Relaxed structures from a DFT study of 1,2,4-triazole adsorbed on diamond(100)-(2×1), with one H on each dimer atom

They can include metastable forms and reference structures, such as a clean host or a free molecule. Learned potentials proposed many of the starting structures, and made any amorphous part.

A slab (C130H35N3), relaxed in r2SCAN+rVV10 with the first 64 atoms held:
168
Lattice="10.0616 0 0 0 10.0616 0 0 0 29" pbc="T T F"
H 0 0.053 5.001
H 2.515 0.054 5
H 5.031 0.055 5
H 7.546 0.054 5
H 0 2.539 5.028
H 2.516 2.54 5.028
H 5.031 2.541 5.029
H 7.546 2.54 5.028
H 0 5.085 5
H 2.516 5.085 5
H 5.031 5.085 5.001
H 7.546 5.085 5
H 0 7.57 5.028
H 2.517 7.57 5.029
H 5.031 7.57 5.028
H 7.545 7.57 5.029
C 0 0.473 6.012
C 2.515 0.473 6.011
C 5.031 0.474 6.012
C 7.546 0.473 6.011
C 0 2.096 6.029
C 2.515 2.097 6.029
C 5.031 2.097 6.03
C 7.546 2.097 6.029
C 0 5.504 6.012
C 2.515 5.504 6.012
C 5.031 5.504 6.012
C 7.546 5.504 6.012
C 0 7.127 6.03
C 2.516 7.127 6.03
C 5.031 7.127 6.029
C 7.546 7.127 6.03
C 1.258 0.11 6.818
C 3.773 0.11 6.818
C 6.288 0.11 6.818
C 8.804 0.11 6.818
C 1.258 2.446 6.843
C 3.773 2.446 6.844
C 6.289 2.446 6.844
C 8.804 2.446 6.843
C 1.258 5.141 6.818
C 3.773 5.141 6.819
C 6.288 5.141 6.819
C 8.804 5.141 6.818
C 1.258 7.477 6.843
C 3.774 7.477 6.843
C 6.288 7.477 6.843
C 8.804 7.477 6.843
C 1.258 3.808 7.638
C 3.773 3.808 7.638
C 6.289 3.808 7.638
C 8.804 3.808 7.638
C 1.258 8.839 7.638
C 3.773 8.839 7.638
C 6.288 8.839 7.638
C 8.804 8.839 7.638
C 1.258 1.258 7.823
C 3.773 1.258 7.823
C 6.288 1.258 7.823
C 8.804 1.258 7.823
C 1.258 6.289 7.823
C 3.773 6.289 7.824
C 6.288 6.289 7.824
C 8.804 6.289 7.823
C 0 3.809 8.563
C 2.515 3.808 8.563
C 5.031 3.808 8.563
C 7.546 3.809 8.563
C 0 8.839 8.563
C 2.515 8.839 8.563
C 5.031 8.839 8.563
C 7.546 8.839 8.563
C 0 1.261 8.675
C 2.515 1.261 8.675
C 5.031 1.261 8.675
C 7.546 1.261 8.675
C 0 6.292 8.675
C 2.515 6.292 8.675
C 5.031 6.292 8.675
C 7.546 6.292 8.675
C 0 2.556 9.457
C 2.515 2.556 9.457
C 5.031 2.556 9.457
C 7.546 2.556 9.457
C 0 7.587 9.456
C 2.515 7.587 9.456
C 5.031 7.587 9.457
C 7.546 7.587 9.457
C 0 0.008 9.569
C 2.515 0.008 9.569
C 5.031 0.008 9.569
C 7.546 0.008 9.569
C 0 5.039 9.568
C 2.515 5.039 9.568
C 5.031 5.039 9.569
C 7.546 5.039 9.569
C 1.258 2.559 10.308
C 3.773 2.559 10.308
C 6.288 2.559 10.309
C 8.804 2.559 10.308
C 1.257 7.589 10.307
C 3.773 7.588 10.307
C 6.289 7.589 10.308
C 8.804 7.589 10.308
C 1.258 0.009 10.494
C 3.773 0.009 10.494
C 6.288 0.009 10.495
C 8.804 0.009 10.495
C 1.257 5.04 10.493
C 3.773 5.039 10.493
C 6.289 5.039 10.494
C 8.804 5.04 10.494
C 1.258 1.371 11.289
C 3.773 1.371 11.29
C 6.288 1.372 11.29
C 8.804 1.371 11.29
C 1.258 3.707 11.312
C 3.773 3.707 11.312
C 6.288 3.707 11.314
C 8.804 3.707 11.313
C 1.257 6.402 11.287
C 3.773 6.401 11.287
C 6.289 6.401 11.289
C 8.805 6.401 11.289
C 1.257 8.737 11.312
C 3.773 8.737 11.313
C 6.289 8.738 11.313
C 8.804 8.737 11.313
C 0 1.722 12.103
C 2.515 1.723 12.102
C 5.031 1.723 12.103
C 7.546 1.722 12.103
C 0 3.346 12.12
C 2.516 3.346 12.118
C 5.03 3.346 12.121
C 7.546 3.345 12.12
C 2.514 6.749 12.099
C 5.031 6.749 12.102
C 0.001 6.75 12.104
C 7.546 6.751 12.103
C 0 8.373 12.12
C 2.515 8.372 12.117
C 5.031 8.373 12.118
C 7.546 8.374 12.12
H -0.001 1.281 13.105
H 2.515 1.282 13.105
H 5.031 1.283 13.106
H 7.546 1.282 13.105
H 0.001 3.768 13.13
H 2.519 3.77 13.127
H 5.027 3.767 13.131
H 7.546 3.764 13.131
H 0.005 6.312 13.107
H 2.511 6.297 13.094
H 5.03 6.296 13.099
H 7.547 6.309 13.105
H 0 8.792 13.132
H 2.514 8.797 13.127
H 5.033 8.802 13.128
H 7.548 8.794 13.131
H 4.237 7.526 15.311
N 3.615 5.581 15.465
N 3.448 6.921 15.474
C 2.375 5.155 15.647
C 2.152 7.233 15.646
H 2.144 4.103 15.7
H 1.783 8.246 15.678
N 1.437 6.131 15.763

A slab (C130H35N3), relaxed in r2SCAN+rVV10 with the first 64 atoms held:
168
Lattice="10.0616 0 0 0 10.0616 0 0 0 29" pbc="T T F"
H 0 0.053 5.001
H 2.515 0.054 5
H 5.031 0.055 5
H 7.546 0.054 5
H 0 2.539 5.028
H 2.516 2.54 5.028
H 5.031 2.541 5.029
H 7.546 2.54 5.028
H 0 5.085 5
H 2.516 5.085 5
H 5.031 5.085 5.001
H 7.546 5.085 5
H 0 7.57 5.028
H 2.517 7.57 5.029
H 5.031 7.57 5.028
H 7.545 7.57 5.029
C 0 0.473 6.012
C 2.515 0.473 6.011
C 5.031 0.474 6.012
C 7.546 0.473 6.011
C 0 2.096 6.029
C 2.515 2.097 6.029
C 5.031 2.097 6.03
C 7.546 2.097 6.029
C 0 5.504 6.012
C 2.515 5.504 6.012
C 5.031 5.504 6.012
C 7.546 5.504 6.012
C 0 7.127 6.03
C 2.516 7.127 6.03
C 5.031 7.127 6.029
C 7.546 7.127 6.03
C 1.258 0.11 6.818
C 3.773 0.11 6.818
C 6.288 0.11 6.818
C 8.804 0.11 6.818
C 1.258 2.446 6.843
C 3.773 2.446 6.844
C 6.289 2.446 6.844
C 8.804 2.446 6.843
C 1.258 5.141 6.818
C 3.773 5.141 6.819
C 6.288 5.141 6.819
C 8.804 5.141 6.818
C 1.258 7.477 6.843
C 3.774 7.477 6.843
C 6.288 7.477 6.843
C 8.804 7.477 6.843
C 1.258 3.808 7.638
C 3.773 3.808 7.638
C 6.289 3.808 7.638
C 8.804 3.808 7.638
C 1.258 8.839 7.638
C 3.773 8.839 7.638
C 6.288 8.839 7.638
C 8.804 8.839 7.638
C 1.258 1.258 7.823
C 3.773 1.258 7.823
C 6.288 1.258 7.823
C 8.804 1.258 7.823
C 1.258 6.289 7.823
C 3.773 6.289 7.824
C 6.288 6.289 7.824
C 8.804 6.289 7.823
C 0 3.808 8.563
C 2.516 3.808 8.563
C 5.031 3.808 8.563
C 7.546 3.809 8.563
C 0 8.839 8.563
C 2.515 8.839 8.563
C 5.03 8.839 8.563
C 7.546 8.84 8.563
C 0 1.261 8.675
C 2.515 1.261 8.675
C 5.031 1.261 8.675
C 7.546 1.261 8.675
C 0 6.292 8.674
C 2.515 6.292 8.675
C 5.03 6.292 8.675
C 7.546 6.292 8.674
C 0 2.555 9.456
C 2.515 2.555 9.456
C 5.031 2.556 9.457
C 7.546 2.556 9.456
C 0 7.587 9.456
C 2.515 7.587 9.456
C 5.03 7.587 9.457
C 7.546 7.587 9.456
C 0 0.008 9.569
C 2.515 0.008 9.569
C 5.031 0.008 9.569
C 7.546 0.008 9.569
C 0 5.039 9.567
C 2.515 5.039 9.568
C 5.03 5.039 9.568
C 7.546 5.039 9.568
C 1.258 2.558 10.307
C 3.773 2.558 10.308
C 6.289 2.558 10.308
C 8.804 2.558 10.308
C 1.258 7.589 10.307
C 3.773 7.589 10.308
C 6.288 7.59 10.307
C 8.803 7.589 10.306
C 1.258 0.008 10.494
C 3.773 0.009 10.494
C 6.289 0.009 10.494
C 8.804 0.008 10.494
C 1.258 5.04 10.493
C 3.773 5.04 10.494
C 6.288 5.04 10.493
C 8.804 5.04 10.492
C 1.258 1.371 11.289
C 3.773 1.371 11.289
C 6.288 1.371 11.289
C 8.804 1.371 11.289
C 1.258 3.707 11.311
C 3.772 3.707 11.313
C 6.288 3.708 11.313
C 8.805 3.708 11.312
C 1.257 6.402 11.287
C 3.772 6.401 11.289
C 6.288 6.402 11.287
C 8.804 6.402 11.285
C 1.257 8.737 11.313
C 3.773 8.737 11.313
C 6.289 8.738 11.314
C 8.804 8.737 11.313
C 0 1.722 12.102
C 2.515 1.722 12.103
C 5.031 1.722 12.102
C 7.546 1.721 12.102
C 0.001 3.345 12.117
C 2.515 3.345 12.12
C 5.03 3.344 12.119
C 7.547 3.344 12.117
C 2.514 6.751 12.103
C 5.031 6.752 12.101
C 7.546 6.752 12.098
C 10.061 6.751 12.099
C 0 8.373 12.12
C 2.514 8.374 12.119
C 5.031 8.375 12.119
C 7.547 8.374 12.12
H 0.001 1.278 13.104
H 2.515 1.281 13.105
H 5.031 1.28 13.105
H 7.547 1.278 13.104
H 0.009 3.772 13.126
H 2.511 3.767 13.13
H 5.029 3.764 13.131
H 7.545 3.768 13.129
H 0.001 6.306 13.096
H 2.51 6.307 13.104
H 5.03 6.31 13.104
H 7.549 6.308 13.099
H 2.514 8.795 13.13
H 5.031 8.794 13.131
H 7.552 8.788 13.134
H 10.057 8.785 13.134
H 9.259 4.273 15.469
N 9.486 5.251 15.55
N 0.715 5.648 15.539
C 0.594 6.961 15.639
H 7.592 6.235 15.678
C 8.668 6.314 15.65
N 9.38 7.422 15.711
H 1.459 7.605 15.657

A slab (C130H35N3), relaxed in r2SCAN+rVV10 with the first 64 atoms held:
168
Lattice="10.0616 0 0 0 10.0616 0 0 0 29" pbc="T T F"
H 0 0.053 5.001
H 2.515 0.054 5
H 5.031 0.055 5
H 7.546 0.054 5
H 0 2.539 5.028
H 2.516 2.54 5.028
H 5.031 2.541 5.029
H 7.546 2.54 5.028
H 0 5.085 5
H 2.516 5.085 5
H 5.031 5.085 5.001
H 7.546 5.085 5
H 0 7.57 5.028
H 2.517 7.57 5.029
H 5.031 7.57 5.028
H 7.545 7.57 5.029
C 0 0.473 6.012
C 2.515 0.473 6.011
C 5.031 0.474 6.012
C 7.546 0.473 6.011
C 0 2.096 6.029
C 2.515 2.097 6.029
C 5.031 2.097 6.03
C 7.546 2.097 6.029
C 0 5.504 6.012
C 2.515 5.504 6.012
C 5.031 5.504 6.012
C 7.546 5.504 6.012
C 0 7.127 6.03
C 2.516 7.127 6.03
C 5.031 7.127 6.029
C 7.546 7.127 6.03
C 1.258 0.11 6.818
C 3.773 0.11 6.818
C 6.288 0.11 6.818
C 8.804 0.11 6.818
C 1.258 2.446 6.843
C 3.773 2.446 6.844
C 6.289 2.446 6.844
C 8.804 2.446 6.843
C 1.258 5.141 6.818
C 3.773 5.141 6.819
C 6.288 5.141 6.819
C 8.804 5.141 6.818
C 1.258 7.477 6.843
C 3.774 7.477 6.843
C 6.288 7.477 6.843
C 8.804 7.477 6.843
C 1.258 3.808 7.638
C 3.773 3.808 7.638
C 6.289 3.808 7.638
C 8.804 3.808 7.638
C 1.258 8.839 7.638
C 3.773 8.839 7.638
C 6.288 8.839 7.638
C 8.804 8.839 7.638
C 1.258 1.258 7.823
C 3.773 1.258 7.823
C 6.288 1.258 7.823
C 8.804 1.258 7.823
C 1.258 6.289 7.823
C 3.773 6.289 7.824
C 6.288 6.289 7.824
C 8.804 6.289 7.823
C 0 3.809 8.563
C 2.516 3.809 8.563
C 5.031 3.809 8.564
C 7.546 3.809 8.563
C 0 8.839 8.563
C 2.515 8.839 8.563
C 5.031 8.839 8.563
C 7.546 8.839 8.563
C 0 1.261 8.674
C 2.516 1.261 8.675
C 5.031 1.261 8.675
C 7.546 1.261 8.674
C 0 6.292 8.675
C 2.515 6.292 8.675
C 5.031 6.292 8.676
C 7.546 6.292 8.675
C 0 2.556 9.456
C 2.516 2.556 9.456
C 5.03 2.556 9.457
C 7.546 2.556 9.456
C 0 7.587 9.457
C 2.515 7.587 9.457
C 5.031 7.587 9.457
C 7.546 7.587 9.457
C 0 0.008 9.568
C 2.515 0.008 9.568
C 5.031 0.008 9.569
C 7.546 0.008 9.568
C 0 5.039 9.569
C 2.515 5.039 9.569
C 5.031 5.039 9.569
C 7.546 5.039 9.569
C 1.258 2.558 10.307
C 3.773 2.558 10.309
C 6.288 2.558 10.308
C 8.804 2.558 10.307
C 1.258 7.59 10.308
C 3.773 7.589 10.309
C 6.289 7.589 10.309
C 8.804 7.589 10.308
C 1.258 0.009 10.493
C 3.773 0.009 10.494
C 6.288 0.008 10.494
C 8.804 0.008 10.493
C 1.258 5.04 10.494
C 3.773 5.04 10.495
C 6.289 5.04 10.495
C 8.804 5.04 10.494
C 1.259 1.371 11.287
C 3.772 1.371 11.289
C 6.288 1.37 11.288
C 8.805 1.37 11.287
C 1.258 3.706 11.312
C 3.773 3.706 11.314
C 6.288 3.707 11.314
C 8.804 3.706 11.312
C 1.258 6.402 11.29
C 3.773 6.402 11.29
C 6.289 6.402 11.29
C 8.804 6.402 11.289
C 1.257 8.739 11.313
C 3.773 8.738 11.313
C 6.289 8.738 11.314
C 8.804 8.738 11.312
C 0.001 1.72 12.1
C 2.515 1.72 12.104
C 5.031 1.72 12.103
C 7.547 1.718 12.1
C 0 3.342 12.116
C 2.515 3.342 12.12
C 5.031 3.343 12.12
C 7.547 3.342 12.118
C 0 6.754 12.102
C 2.515 6.753 12.103
C 5.031 6.753 12.103
C 7.546 6.754 12.103
C 0 8.377 12.12
C 2.515 8.376 12.12
C 5.031 8.376 12.12
C 7.547 8.377 12.121
H 0.004 1.27 13.095
H 2.511 1.285 13.108
H 5.029 1.278 13.105
H 7.548 1.262 13.096
H 0.002 3.766 13.126
H 2.514 3.758 13.134
H 5.029 3.763 13.132
H 7.547 3.769 13.129
H 0 6.313 13.105
H 2.515 6.312 13.105
H 5.031 6.312 13.106
H 7.546 6.314 13.106
H 2.515 8.799 13.13
H 5.031 8.795 13.131
H 7.552 8.796 13.132
H 10.055 8.799 13.129
H 8.127 2.174 15.36
N 9.238 0.458 15.472
N 9.05 1.794 15.498
C 0.487 0.368 15.633
C 0.16 2.432 15.662
H 0.25 3.506 15.71
H 0.986 9.474 15.665
N 1.139 1.554 15.754

A slab (C130H35N3), relaxed in r2SCAN+rVV10 with the first 64 atoms held:
168
Lattice="10.0616 0 0 0 10.0616 0 0 0 29" pbc="T T F"
H 0 0.053 5.001
H 2.515 0.054 5
H 5.031 0.055 5
H 7.546 0.054 5
H 0 2.539 5.028
H 2.516 2.54 5.028
H 5.031 2.541 5.029
H 7.546 2.54 5.028
H 0 5.085 5
H 2.516 5.085 5
H 5.031 5.085 5.001
H 7.546 5.085 5
H 0 7.57 5.028
H 2.517 7.57 5.029
H 5.031 7.57 5.028
H 7.545 7.57 5.029
C 0 0.473 6.012
C 2.515 0.473 6.011
C 5.031 0.474 6.012
C 7.546 0.473 6.011
C 0 2.096 6.029
C 2.515 2.097 6.029
C 5.031 2.097 6.03
C 7.546 2.097 6.029
C 0 5.504 6.012
C 2.515 5.504 6.012
C 5.031 5.504 6.012
C 7.546 5.504 6.012
C 0 7.127 6.03
C 2.516 7.127 6.03
C 5.031 7.127 6.029
C 7.546 7.127 6.03
C 1.258 0.11 6.818
C 3.773 0.11 6.818
C 6.288 0.11 6.818
C 8.804 0.11 6.818
C 1.258 2.446 6.843
C 3.773 2.446 6.844
C 6.289 2.446 6.844
C 8.804 2.446 6.843
C 1.258 5.141 6.818
C 3.773 5.141 6.819
C 6.288 5.141 6.819
C 8.804 5.141 6.818
C 1.258 7.477 6.843
C 3.774 7.477 6.843
C 6.288 7.477 6.843
C 8.804 7.477 6.843
C 1.258 3.808 7.638
C 3.773 3.808 7.638
C 6.289 3.808 7.638
C 8.804 3.808 7.638
C 1.258 8.839 7.638
C 3.773 8.839 7.638
C 6.288 8.839 7.638
C 8.804 8.839 7.638
C 1.258 1.258 7.823
C 3.773 1.258 7.823
C 6.288 1.258 7.823
C 8.804 1.258 7.823
C 1.258 6.289 7.823
C 3.773 6.289 7.824
C 6.288 6.289 7.824
C 8.804 6.289 7.823
C 0 3.809 8.563
C 2.515 3.809 8.563
C 5.031 3.809 8.563
C 7.546 3.809 8.563
C 0 8.839 8.563
C 2.515 8.839 8.563
C 5.031 8.839 8.564
C 7.546 8.839 8.563
C 0 1.261 8.675
C 2.515 1.261 8.675
C 5.031 1.261 8.675
C 7.546 1.261 8.675
C 0 6.292 8.675
C 2.515 6.292 8.675
C 5.031 6.292 8.675
C 7.546 6.292 8.675
C 0 2.555 9.456
C 2.515 2.555 9.456
C 5.031 2.555 9.456
C 7.546 2.555 9.457
C 0 7.586 9.457
C 2.515 7.587 9.457
C 5.031 7.587 9.457
C 7.546 7.586 9.457
C 0 0.008 9.569
C 2.515 0.008 9.569
C 5.031 0.008 9.569
C 7.546 0.008 9.569
C 0 5.039 9.568
C 2.515 5.039 9.568
C 5.031 5.039 9.569
C 7.546 5.039 9.569
C 1.257 2.559 10.307
C 3.773 2.559 10.307
C 6.289 2.558 10.308
C 8.804 2.558 10.308
C 1.258 7.589 10.308
C 3.773 7.589 10.308
C 6.288 7.589 10.309
C 8.804 7.589 10.309
C 1.258 0.009 10.494
C 3.773 0.009 10.494
C 6.288 0.009 10.495
C 8.804 0.009 10.495
C 1.258 5.04 10.493
C 3.773 5.04 10.493
C 6.289 5.04 10.494
C 8.804 5.04 10.494
C 1.257 1.371 11.289
C 3.773 1.372 11.289
C 6.289 1.371 11.29
C 8.804 1.371 11.29
C 1.257 3.707 11.311
C 3.773 3.707 11.311
C 6.289 3.707 11.312
C 8.804 3.707 11.313
C 1.258 6.401 11.289
C 3.773 6.402 11.289
C 6.288 6.401 11.29
C 8.804 6.401 11.289
C 1.258 8.737 11.314
C 3.773 8.737 11.314
C 6.288 8.737 11.314
C 8.804 8.737 11.314
C 0.001 1.724 12.102
C 2.515 1.724 12.099
C 5.031 1.724 12.102
C 7.546 1.722 12.103
C 0 3.346 12.121
C 2.515 3.347 12.116
C 5.031 3.347 12.119
C 7.546 3.345 12.12
C 0 6.751 12.103
C 2.516 6.75 12.102
C 5.03 6.75 12.105
C 7.546 6.751 12.103
C 0 8.374 12.12
C 2.515 8.373 12.119
C 5.031 8.373 12.12
C 7.546 8.374 12.12
H -0.001 1.283 13.106
H 2.517 1.278 13.101
H 5.031 1.278 13.104
H 7.547 1.281 13.105
H 0.004 3.762 13.132
H 2.513 3.776 13.121
H 5.029 3.775 13.126
H 7.547 3.765 13.131
H 0 6.307 13.104
H 2.521 6.307 13.103
H 5.026 6.309 13.106
H 7.546 6.31 13.105
H -0.001 8.794 13.131
H 2.516 8.792 13.132
H 5.031 8.792 13.132
H 7.546 8.793 13.131
H 1.945 1.867 15.626
H 4.376 2.737 15.584
N 2.24 2.829 15.64
C 3.483 3.342 15.605
N 1.32 3.815 15.644
N 3.421 4.66 15.592
C 2.083 4.896 15.617
H 1.655 5.886 15.616
